Relaxed structures: amorphous Ni83Si17

A learned potential made each cell by melting and quenching, and DFT then relaxed it at 0 K.

A cell of the glass, with its volume free (Ni83Si17), relaxed in r2SCAN:
100
Lattice="10.2389 0 0 0 10.2389 0 0 0 10.2389" pbc="T T T"
Ni 0.643 0.216 0.109
Ni 4.662 2.226 0.06
Ni 8.856 4.785 0.238
Ni 1.589 8.197 0.15
Ni 6.418 3.997 0.371
Ni 4.662 6.152 0.36
Ni 5.599 8.561 0.368
Ni 9.928 6.883 0.525
Ni 6.854 1.621 0.61
Ni 7.126 6.37 0.674
Si 2.576 1.676 0.757
Ni 8.073 8.546 0.818
Ni 2.198 5.935 0.883
Si 3.524 7.936 1.183
Ni 1.349 3.56 1.263
Ni 3.801 4.157 1.278
Ni 8.915 0.463 1.55
Ni 9.177 2.808 1.6
Si 10.136 8.831 1.816
Si 6.588 9.915 1.846
Ni 2.197 9.673 1.949
Ni 4.486 0.756 2.069
Ni 10.189 5.241 2.211
Si 5.695 5.307 2.227
Ni 0.895 1.409 2.265
Ni 5.526 2.918 2.292
Ni 7.716 4.434 2.511
Ni 8.686 7.014 2.573
Ni 1.309 7.322 2.593
Ni 6.243 7.614 2.735
Ni 2.925 2.56 2.939
Ni 3.89 6.476 2.939
Ni 7.256 1.563 3
Si 2.249 4.865 2.982
Ni 4.139 8.874 3.122
Ni 0.473 3.415 3.546
Ni 8.228 9.345 3.475
Si 9.369 1.234 3.627
Ni 0.569 9.76 3.777
Ni 4.328 4.208 3.929
Ni 2.673 0.518 3.982
Ni 5.922 9.985 4.019
Si 6.501 3.405 4.305
Ni 8.826 5.387 4.317
Ni 4.769 1.763 4.427
Ni 6.19 5.628 4.533
Ni 0.955 5.823 4.546
Ni 2.411 8.076 4.527
Ni 8.656 3.018 4.593
Si 7.646 7.339 4.605
Ni 9.868 7.845 4.621
Ni 2.257 3.667 5.148
Ni 5.1 7.645 5.077
Ni 0.662 1.754 5.325
Ni 3.348 5.901 5.263
Ni 7.125 1.424 5.417
Ni 4.058 9.691 5.491
Ni 9.219 0.1 5.616
Si 10.163 4.07 5.843
Ni 7.107 9.134 5.788
Ni 1.603 9.858 6.038
Ni 3.012 1.63 6.139
Ni 5.32 3.419 6.251
Ni 7.599 4.407 6.26
Si 1.024 7.598 6.341
Ni 9.407 6.211 6.464
Si 5.434 0.815 6.697
Ni 7.137 6.892 6.799
Ni 3.203 7.718 6.827
Ni 1.511 5.383 6.875
Ni 5 5.873 6.974
Ni 8.924 2.389 7.051
Si 3.354 4.113 7.117
Ni 9.209 8.525 7.127
Ni 1.259 2.948 7.388
Ni 5.444 8.58 7.364
Ni 7.645 0.377 7.459
Ni 0.015 0.581 7.746
Ni 3.64 10.031 7.767
Ni 4.177 2.135 8.076
Ni 6.561 2.478 8.134
Ni 9.551 4.491 8.093
Ni 1.55 9.054 8.247
Ni 7.097 4.883 8.487
Ni 0.626 6.865 8.503
Ni 2.088 1.182 8.74
Ni 2.927 5.812 8.748
Ni 8.518 6.709 8.831
Ni 7.342 8.739 8.808
Ni 4.839 4.317 8.876
Si 5.965 6.844 8.894
Ni 5.747 0.303 9.063
Ni 3.814 7.949 9.07
Si 9.669 8.792 9.315
Ni 2.604 3.481 9.406
Ni 8.595 0.658 9.497
Si 8.242 2.929 9.455
Ni 0.195 2.555 9.583
Si 0.824 4.909 9.677
Ni 3.562 10.051 10.171

A cell of the glass, with its volume free (Ni83Si17), relaxed in r2SCAN:
100
Lattice="10.2415 0 0 0 10.2415 0 0 0 10.2415" pbc="T T T"
Ni 2.279 5.268 0.043
Si 4.22 4.23 0.224
Ni 8.366 4.572 0.193
Ni 8.641 7.76 0.386
Ni 0.378 9.082 0.394
Ni 4.714 9.739 0.481
Ni 6.392 3.333 0.708
Ni 2.499 0.491 0.846
Ni 4.27 2.028 0.878
Si 7.021 6.304 0.919
Ni 2.755 8.393 0.86
Ni 1.693 2.616 1.334
Si 9.675 0.625 1.667
Si 0.92 7.204 1.661
Ni 5.184 7.789 1.715
Ni 9.571 3.057 1.792
Ni 0.963 4.809 1.879
Ni 5.276 5.349 1.897
Ni 7.15 9.339 1.93
Ni 7.597 1.605 1.968
Ni 9.119 6.08 2.098
Ni 3.047 6.395 2.07
Ni 3.369 3.897 2.34
Si 5.434 0.603 2.375
Ni 9.441 8.477 2.54
Ni 7.485 4.312 2.593
Ni 1.335 9.736 2.623
Ni 3.699 9.376 2.728
Ni 5.524 2.796 2.923
Ni 3.175 1.543 3.026
Ni 7.019 6.875 3.149
Ni 0.781 1.717 3.342
Si 9.683 4.532 3.659
Ni 1.105 6.215 3.812
Ni 4.675 7.112 3.873
Ni 9.357 0.178 3.951
Ni 5.644 9.114 4.014
Ni 7.014 0.829 4.125
Ni 8.6 2.6 4.051
Ni 1.604 3.754 4.079
Si 3.3 5.366 4.054
Ni 5.706 5 4.188
Si 7.837 8.78 4.211
Ni 9.149 6.879 4.487
Ni 0.735 8.525 4.506
Ni 4.752 1.051 4.795
Ni 2.762 9.779 4.817
Ni 4.082 3.411 4.87
Si 6.456 2.944 4.981
Ni 7.825 4.982 5.025
Ni 2.72 7.376 5.116
Ni 2.388 1.778 5.284
Ni 0.13 2.388 5.644
Ni 6.76 7.204 5.642
Si 0.558 0.166 5.788
Ni 10.193 4.778 5.859
Ni 4.606 6.004 6.032
Ni 8.549 0.897 6.129
Ni 2.411 4.956 6.092
Ni 9.147 8.713 6.1
Ni 6.652 9.682 6.1
Ni 4.528 8.53 6.221
Ni 0.722 6.956 6.341
Ni 8.149 3.212 6.488
Si 8.657 6.429 6.713
Si 3.915 0.392 6.788
Ni 6.047 1.706 6.9
Ni 5.833 4.185 6.869
Ni 1.944 8.962 6.998
Ni 3.631 2.73 7.094
Si 1.325 3.38 7.347
Si 3.011 6.897 7.379
Ni 1.703 1.172 7.556
Ni 5.63 7.09 7.903
Ni 9.652 2.213 7.997
Ni 7.705 8.627 7.991
Ni 9.246 4.676 8.117
Ni 9.937 10.005 8.07
Si 7.728 0.745 8.219
Ni 3.808 4.933 8.214
Ni 1.255 5.431 8.153
Ni 5.688 9.869 8.248
Ni 9.854 7.634 8.354
Si 7.326 3.483 8.581
Ni 3.818 8.602 8.709
Ni 5.151 2.846 8.907
Ni 7.852 6.436 8.851
Ni 3.758 0.879 8.978
Si 1.861 9.761 9.134
Ni 1.775 7.445 9.231
Ni 2.584 2.932 9.347
Ni 6 5.166 9.378
Ni 0.363 3.692 9.833
Ni 6.363 8.214 9.927
Ni 0.526 1.273 9.957
Ni 8.48 2.17 10.04
Ni 6.344 1.017 10.127
Ni 10.214 6.052 10.105
Ni 4.257 6.674 10.066
Ni 8.427 9.992 10.139

A cell of the glass, with its volume free (Ni83Si17), relaxed in r2SCAN:
100
Lattice="10.2364 0 0 0 10.2364 0 0 0 10.2364" pbc="T T T"
Ni 2.299 7.644 0.014
Si 0.6 9.154 0.084
Ni 5.583 6.99 0.206
Ni 0.665 1.125 0.329
Ni 6.923 1.501 0.524
Si 2.792 1.949 0.535
Ni 9.63 7.198 0.633
Si 4.302 8.728 0.655
Ni 4.677 0.705 0.816
Si 9.038 2.344 0.793
Ni 9.632 4.592 0.764
Ni 7.538 5.714 0.933
Ni 4.878 3.031 0.971
Ni 6.566 9.457 1.276
Ni 2.438 9.954 1.308
Ni 1.375 5.768 1.401
Ni 7.215 3.519 1.763
Si 5.215 5.331 1.75
Ni 0.932 2.904 1.94
Ni 3.44 7 2.016
Ni 3.141 4.278 2.096
Si 7.74 7.562 2.086
Ni 1.129 8.001 2.052
Ni 9.183 9.187 2.144
Ni 8.304 1.272 2.615
Ni 3.363 1.779 2.73
Ni 9.552 6.2 2.745
Ni 5.645 7.48 2.716
Ni 5.893 1.428 2.85
Ni 4.546 9.694 2.792
Ni 0.646 0.566 2.851
Ni 9.242 3.907 3.105
Ni 5.224 3.658 3.27
Ni 6.987 5.512 3.321
Ni 1.319 4.783 3.535
Ni 2.42 9.253 3.573
Ni 6.94 9.354 3.567
Si 2.247 6.927 3.929
Si 1.49 2.314 4.043
Ni 4.324 5.827 4.022
Si 7.284 3.239 4.115
Ni 0.317 8.47 4.115
Ni 8.362 7.535 4.345
Si 8.999 10 4.349
Ni 3.246 3.602 4.524
Ni 9.519 2.082 4.635
Ni 4.331 8.239 4.587
Ni 7.27 1.14 4.856
Ni 3.283 0.663 4.985
Ni 0.159 6.335 4.959
Si 5.4 10.208 5.045
Ni 8.348 5.07 5.229
Ni 0.863 0.302 5.333
Ni 5.184 2.264 5.268
Ni 6.318 6.837 5.334
Ni 0.398 4.006 5.543
Ni 5.761 4.569 5.551
Ni 2.382 5.528 5.783
Ni 2.124 8.277 5.824
Ni 7.218 8.982 5.969
Ni 2.025 2.337 6.248
Ni 7.881 2.983 6.39
Ni 4.194 6.905 6.402
Ni 9.893 8.697 6.391
Ni 8.825 0.607 6.494
Si 3.834 3.761 6.689
Ni 8.426 6.942 6.753
Ni 4.363 9.289 6.88
Si 2.284 0.104 7.082
Ni 6.369 0.761 7.115
Si 10.096 2.341 7.063
Ni 0.561 6.551 7.152
Ni 4.066 1.488 7.31
Ni 7.075 5.2 7.443
Ni 9.397 4.574 7.492
Ni 5.926 3.184 7.686
Ni 1.649 4.202 7.751
Ni 6.336 7.497 7.808
Ni 4.764 5.402 7.991
Si 2.597 6.273 8.107
Ni 1.686 8.463 8.148
Si 7.926 9.479 8.108
Ni 0.168 0.212 8.265
Ni 8.126 1.6 8.576
Ni 1.923 1.885 8.587
Ni 4.136 7.758 8.708
Ni 9.634 8.092 8.676
Ni 3.822 3.354 9.003
Si 5.407 1.613 9.13
Ni 8.506 6.04 9.057
Ni 5.801 9.582 9.148
Ni 10.147 3.007 9.186
Ni 3.275 10.112 9.183
Ni 7.89 3.767 9.439
Ni 0.68 5.821 9.351
Ni 5.859 4.623 9.83
Ni 7.584 8.013 9.896
Ni 1.818 3.908 10.208
Ni 3.556 5.526 10.183
Ni 8.734 10.16 10.233

A cell of the glass, with its volume free (Ni83Si17), relaxed in r2SCAN:
100
Lattice="10.2403 0 0 0 10.2403 0 0 0 10.2403" pbc="T T T"
Ni 6.066 10.227 0.027
Ni 4.282 8.447 0.119
Ni 8.824 6.004 0.202
Ni 5.482 3.838 0.332
Ni 0.122 4.036 0.273
Ni 1.684 10.203 0.391
Si 10.157 1.493 0.621
Ni 5.3 6.191 0.626
Si 10.152 7.922 0.635
Ni 8.359 9.397 0.696
Ni 6.654 2.064 1.095
Ni 3.1 4.305 1.082
Ni 3.849 0.344 1.208
Ni 2.071 2.079 1.319
Ni 1.177 5.958 1.296
Ni 2.134 8.232 1.466
Si 6.176 8.542 1.53
Ni 7.228 4.929 1.587
Ni 8.856 2.957 1.786
Ni 8.03 7.332 2.092
Ni 0.05 9.844 2.075
Ni 4.403 2.464 2.233
Ni 3.438 6.367 2.243
Ni 5.772 0.426 2.472
Ni 0.998 3.806 2.487
Si 5.1 4.614 2.472
Ni 9.433 5.312 2.499
Ni 8.161 0.843 2.644
Ni 4.237 8.676 2.701
Ni 5.883 6.673 2.902
Ni 0 7.588 2.874
Ni 2.322 0.02 3.018
Ni 0.367 1.641 3.245
Ni 6.645 2.942 3.235
Si 2.608 2.221 3.587
Si 2.189 7.952 3.644
Ni 1.38 5.797 3.676
Ni 3.249 4.374 3.762
Ni 6.587 8.822 3.832
Ni 7.545 5.165 3.897
Si 8.905 9.284 3.885
Ni 9.063 3.291 4.015
Ni 4.156 6.945 4.444
Ni 4.373 0.093 4.489
Si 6.553 0.919 4.512
Ni 5.412 4.706 4.803
Ni 8.38 7.347 4.813
Ni 0.666 9.948 4.769
Ni 4.595 2.463 4.899
Ni 1.186 3.557 4.885
Ni 8.879 1.079 4.997
Ni 9.724 5.325 4.961
Ni 0.477 7.599 5.149
Si 6.307 6.804 5.172
Ni 7.2 2.882 5.509
Ni 2.364 1.248 5.585
Ni 2.679 8.824 5.588
Ni 2.434 6.36 5.713
Ni 5.106 8.535 5.952
Ni 7.303 9.546 6.012
Ni 3.245 4.166 6.249
Ni 9.43 3.226 6.376
Ni 7.522 5.177 6.356
Si 0.181 1.069 6.731
Ni 5.816 1.165 6.669
Ni 9.529 9.153 6.695
Si 3.894 0.081 6.833
Ni 4.825 6.078 6.764
Si 9.305 6.637 6.827
Ni 0.804 5.045 6.933
Ni 5.53 3.669 6.991
Ni 1.459 2.827 7.118
Ni 7.117 7.444 7.311
Ni 1.107 7.573 7.329
Ni 8.217 1.144 7.356
Ni 1.746 9.93 7.564
Ni 3.71 2.25 7.652
Si 7.571 3.266 7.811
Ni 3.463 8.09 7.807
Si 2.676 5.878 7.864
Ni 5.627 9.289 8.15
Ni 9.094 4.919 8.325
Si 7.815 9.507 8.55
Ni 9.807 2.582 8.694
Ni 4.315 4.624 8.751
Ni 6.693 5.334 8.809
Si 5.165 7.01 8.76
Ni 9.266 7.79 8.78
Ni 5.876 2.063 8.94
Ni 10.042 10.192 9.005
Ni 3.703 0.207 9.092
Ni 1.711 1.655 9.098
Ni 2.043 4.011 9.119
Ni 0.74 6.058 9.234
Ni 1.621 8.32 9.4
Ni 8.117 1.25 9.79
Ni 7.041 7.657 9.852
Si 3.773 2.392 10.012
Ni 7.902 3.627 9.994
Ni 3.042 6.423 10.01

A cell of the glass, with its volume free (Ni83Si17), relaxed in r2SCAN:
100
Lattice="10.2491 0 0 0 10.2491 0 0 0 10.2491" pbc="T T T"
Ni 8.812 3.352 0.123
Ni 9.146 7.33 0.132
Si 8.797 9.666 0.168
Ni 7.55 1.282 0.378
Si 4.261 4.817 0.404
Si 1.301 7.281 0.505
Ni 6.404 3.738 0.692
Ni 5.983 6.195 0.799
Ni 3.534 6.936 0.828
Ni 7.087 8.19 0.942
Ni 2.674 9.254 0.913
Ni 5.638 10.013 1.143
Ni 3.703 0.998 1.508
Ni 2.125 4.779 1.456
Ni 9.824 1.202 1.612
Ni 1.771 2.327 1.74
Ni 8.207 5.332 1.792
Ni 0.037 8.895 1.81
Ni 4.153 3.253 2.095
Ni 10.181 3.849 2.116
Ni 6.059 1.832 2.215
Si 8.128 2.746 2.179
Ni 0.179 6.355 2.25
Ni 7.901 9.937 2.333
Ni 4.749 8.202 2.438
Si 8.482 7.545 2.546
Ni 4.42 5.604 2.573
Ni 2.128 7.827 2.655
Ni 1.677 0.224 2.781
Ni 6.369 4.214 3.003
Ni 6.31 6.709 3.397
Si 2.396 5.737 3.479
Ni 5.645 0.003 3.556
Ni 2.136 3.515 3.684
Ni 3.604 1.553 3.8
Ni 0.272 2.141 3.804
Si 9.868 10.199 3.761
Ni 8.066 1.317 4.039
Ni 3.355 9.386 3.992
Ni 8.533 3.683 4.161
Ni 10.006 7.992 4.241
Ni 0.297 5.125 4.294
Ni 8.34 6.096 4.297
Ni 7.504 8.613 4.364
Ni 5.849 2.317 4.482
Ni 4.309 4.117 4.468
Ni 4.228 6.661 4.805
Ni 1.908 7.384 4.916
Ni 6.553 4.668 5.243
Ni 5.313 8.703 5.236
Ni 1.468 0.278 5.327
Ni 6.707 0.429 5.719
Ni 2.366 4.974 5.652
Si 0.703 3.438 5.826
Ni 4.231 0.553 5.948
Ni 2.791 2.475 5.85
Ni 9.078 9.669 5.859
Ni 9.578 1.749 5.963
Ni 6.382 6.838 6.144
Ni 8.974 4.752 6.212
Si 3.156 8.757 6.173
Ni 7.439 2.697 6.311
Si 0.477 6.297 6.301
Ni 8.712 7.314 6.299
Ni 5.083 3.028 6.567
Si 4.68 5.303 6.604
Ni 0.873 8.511 6.773
Si 7.097 8.902 6.997
Ni 2.814 6.718 7.159
Si 0.195 0.275 7.515
Ni 6.885 4.869 7.609
Ni 8.144 0.787 7.721
Ni 3.087 4.088 7.719
Ni 4.919 8.617 7.684
Ni 2.445 10.229 7.728
Ni 5.734 1.017 7.815
Ni 1.331 2.256 7.876
Ni 0.812 4.705 7.857
Ni 9.261 3.166 7.958
Si 3.666 1.882 8.08
Ni 8.973 5.962 8.231
Ni 9.001 8.708 8.286
Ni 0.696 7.041 8.583
Ni 4.661 6.223 8.737
Ni 6.915 7.217 8.714
Ni 7.136 2.729 8.76
Ni 5.128 3.835 8.842
Ni 2.86 8.124 9.034
Ni 6.736 9.637 9.226
Ni 9.798 1.27 9.435
Ni 2.389 5.559 9.441
Ni 4.13 10.187 9.461
Ni 0.711 9.262 9.587
Si 7.658 5.271 9.808
Ni 1.938 0.966 9.987
Ni 3.069 3.049 10.003
Si 0.809 3.15 10.033
Si 5.073 8.169 10.011
Ni 5.244 1.831 10.116
Ni 0.056 5.252 10.239
